Relaxed structures: R-3m Ba2NF(0001) on P63/mmc InSe(0001)

2 cells of Ba2NF(0001) on 2 of InSe(0001), with [11-20] along [11-20]; the film is strained by +1.2% and +1.2% in the plane and −1.2% along its normal. The learned potential PET-MAD placed the film on the substrate, for up to three pairs of terminations. DFT then relaxed up to 6 Å on each side of the interface, with the rest of the substrate held and the rest of the film rigid, and the same atoms of each slab alone.

The interface (16 Ba, 8 F, 12 In, 8 N and 12 Se atoms), relaxed in r2SCAN+rVV10:
56
Lattice="4.0256 0 0 0 6.9726 0 0 0 64" pbc="T T F"
Se 0.006 2.33 7.25
Se 2.019 5.816 7.25
In 2.019 1.17 8.519
In 0.006 4.656 8.519
In 2.013 1.162 11.317
In 0 4.648 11.317
Se 0 2.324 12.585
Se 2.013 5.81 12.585
Se 2.013 1.162 15.714
Se 0 4.648 15.714
In 0 2.324 16.981
In 2.013 5.81 16.981
In 0 2.324 19.772
In 2.013 5.81 19.772
Se 2.013 1.162 21.04
Se 0 4.648 21.04
Se 0 2.324 24.169
Se 2.013 5.81 24.169
In 2.013 1.162 25.413
In 4.025 4.648 25.448
In 2.032 1.169 28.176
In 0.029 4.628 28.255
Se 0.019 2.271 29.483
Se 2.041 5.858 29.53
F 2.042 3.478 31.54
Ba 0.029 4.613 32.645
Ba 2.044 1.19 32.697
N 0.032 2.291 34.112
N 2.047 5.792 34.346
Ba 2.042 3.493 35.654
Ba 0.031 6.945 35.7
F 2.048 1.135 37.458
F 0.035 4.621 37.458
Ba 0.035 2.298 39.219
Ba 2.047 5.784 39.219
N 2.052 3.459 40.704
N 0.039 6.945 40.704
Ba 2.047 1.136 42.194
Ba 0.035 4.622 42.194
F 0.035 2.297 43.947
F 2.048 5.783 43.947
Ba 2.047 3.46 45.708
Ba 0.035 6.946 45.708
N 2.052 1.135 47.193
N 0.039 4.621 47.193
Ba 0.035 2.298 48.683
Ba 2.047 5.784 48.683
F 2.048 3.459 50.436
F 0.035 6.945 50.436
Ba 2.05 1.167 52.285
Ba 0.038 4.577 52.32
N 0.038 2.291 53.651
N 2.053 5.784 53.878
Ba 0.039 6.893 55.253
Ba 2.054 3.554 55.367
F 0.043 4.646 56.593

The strained slab of R-3m Ba2NF(0001) alone (16 Ba, 8 F and 8 N atoms), relaxed in r2SCAN+rVV10:
32
Lattice="4.0256 0 0 0 6.9726 0 0 0 38.4" pbc="T T F"
F 2.052 3.426 6.661
Ba 0.038 4.536 7.881
Ba 2.051 1.186 7.995
N 0.04 2.293 9.351
N 2.059 5.77 9.57
Ba 2.05 3.497 10.927
Ba 0.039 6.911 10.952
F 2.056 1.13 12.709
F 0.043 4.617 12.709
Ba 0.042 2.294 14.47
Ba 2.055 5.78 14.47
N 2.059 3.455 15.956
N 0.046 6.941 15.956
Ba 2.055 1.132 17.445
Ba 0.042 4.618 17.445
F 0.043 2.292 19.198
F 2.056 5.779 19.198
Ba 2.055 3.456 20.959
Ba 0.042 6.942 20.959
N 2.059 1.131 22.445
N 0.046 4.617 22.445
Ba 0.042 2.294 23.934
Ba 2.055 5.78 23.934
F 2.056 3.454 25.687
F 0.043 6.941 25.687
Ba 2.057 1.163 27.537
Ba 0.045 4.573 27.572
N 0.046 2.286 28.902
N 2.061 5.779 29.13
Ba 0.047 6.888 30.504
Ba 2.061 3.55 30.619
F 0.051 4.642 31.844
